Relaxed surfaces of SiC (R3m)

Miller indices refer to the conventional cell with roughly a = 3.0 Å, c = 22.5 Å. A slab's termination, or an adsorbate's site, needn't be the most stable one. Unless it was free, the lattice is the bulk crystal's, which may come from another functional.

A (11-20) slab (21 C and 21 Si atoms), relaxed in r2SCAN+rVV10:
42
Lattice="5.2824 0 0 1.7608 7.4909 0 0 0 22.8693" pbc="T T F"
C 5.292 1.805 6.831
C 5.291 6.838 6.769
C 3.539 4.311 6.85
Si 5.122 0.081 7.037
Si 3.703 2.58 7.016
Si 5.112 5.105 7.01
C 2.644 1.859 8.341
Si 0.89 2.479 8.302
C 6.168 4.355 8.329
Si 2.636 4.973 8.315
C 2.668 6.84 8.344
Si 4.42 7.479 8.283
C 5.307 1.879 9.89
Si 3.536 2.497 9.902
C 3.509 4.376 9.893
Si 5.275 4.997 9.901
C 5.284 6.871 9.881
Si 1.772 7.49 9.902
C 2.654 1.873 11.435
Si 0.887 2.492 11.435
C 6.161 4.375 11.435
Si 2.646 4.987 11.435
C 2.654 6.862 11.435
Si 4.421 7.484 11.435
C 5.307 1.879 12.979
Si 3.536 2.497 12.967
C 3.509 4.376 12.977
Si 5.275 4.997 12.969
C 5.284 6.871 12.988
Si 1.772 7.49 12.967
C 2.644 1.859 14.528
C 6.168 4.355 14.541
C 2.668 6.84 14.525
Si 0.89 2.479 14.567
Si 2.636 4.973 14.554
Si 4.42 7.479 14.587
Si 5.122 0.081 15.833
Si 3.703 2.58 15.853
Si 5.112 5.105 15.86
C 5.292 1.805 16.038
C 3.539 4.311 16.019
C 5.291 6.838 16.1

A (01-15) slab (15 C and 15 Si atoms), relaxed in r2SCAN+rVV10 with the first 11 atoms held:
30
Lattice="3.0498 0 0 1.5249 8.6886 0 0 0 24.8549" pbc="T T F"
Si 3.05 1.628 10.465
Si 1.525 7.274 10.719
C 3.05 6.292 11.164
C 3.05 3.243 11.414
C 3.05 0.204 11.671
Si 1.525 3.335 12.489
Si 1.525 0.29 12.742
Si 3.05 5.936 12.996
C 1.525 4.954 13.441
C 1.525 1.905 13.691
C 3.05 7.555 13.948
C 3.05 5.059 7.139
C 3.05 3.671 7.27
Si 1.525 5.796 7.887
Si 1.525 3.086 8.147
Si 3.05 8.556 8.397
C 1.525 7.535 8.726
C 1.525 1.537 9.303
C 1.525 4.575 9.303
Si 3.05 4.676 10.277
Si 3.05 1.997 14.78
Si 1.525 7.642 15.023
Si 1.525 4.633 15.342
C 3.05 3.642 15.77
C 3.05 0.55 15.961
C 1.525 6.254 16.292
Si 1.525 0.507 17.068
Si 3.05 6.691 17.322
Si 3.049 2.842 17.459
C 1.524 2.125 17.959

A (11-20) slab (33 C and 33 Si atoms), relaxed in r2SCAN+rVV10 with the first 30 atoms held:
66
Lattice="5.2824 0 0 1.7608 7.4909 0 0 0 28.9688" pbc="T T F"
C 2.641 1.877 11.435
Si 0.88 2.498 11.435
C 6.163 4.376 11.435
Si 2.641 4.993 11.435
C 2.641 6.866 11.435
Si 4.402 7.49 11.435
C 5.282 1.877 12.96
Si 3.522 2.498 12.96
C 3.522 4.376 12.96
Si 5.282 4.993 12.96
C 5.282 6.866 12.96
Si 1.761 7.49 12.96
C 2.641 1.877 14.484
Si 0.88 2.498 14.484
C 6.163 4.376 14.484
Si 2.641 4.993 14.484
C 2.641 6.866 14.484
Si 4.402 7.49 14.484
C 5.282 1.877 16.009
Si 3.522 2.498 16.009
C 3.522 4.376 16.009
Si 5.282 4.993 16.009
C 5.282 6.866 16.009
Si 1.761 7.49 16.009
C 2.641 1.877 17.534
Si 0.88 2.498 17.534
C 6.163 4.376 17.534
Si 2.641 4.993 17.534
C 2.641 6.866 17.534
Si 4.402 7.49 17.534
C 5.283 1.809 6.831
C 5.283 6.842 6.769
C 3.533 4.314 6.851
Si 5.114 0.084 7.036
Si 3.695 2.583 7.016
Si 5.106 5.108 7.01
C 2.635 1.861 8.34
Si 0.882 2.482 8.302
C 6.163 4.358 8.327
Si 2.63 4.976 8.315
C 2.659 6.843 8.343
Si 4.411 7.481 8.282
Si 0.001 0.001 9.901
C 5.298 1.883 9.892
Si 3.526 2.499 9.901
C 3.504 4.379 9.895
Si 5.272 4.998 9.9
C 5.273 6.875 9.883
Si 0.001 0.001 19.068
C 5.298 1.883 19.077
Si 3.526 2.499 19.068
C 3.504 4.379 19.074
Si 5.272 4.998 19.068
C 5.273 6.875 19.086
C 2.635 1.861 20.629
C 6.163 4.358 20.641
C 2.659 6.843 20.626
Si 0.882 2.482 20.667
Si 2.63 4.976 20.654
Si 4.411 7.481 20.687
Si 5.114 0.084 21.933
Si 3.695 2.583 21.953
Si 5.106 5.108 21.959
C 5.283 1.809 22.138
C 3.533 4.314 22.117
C 5.283 6.842 22.2
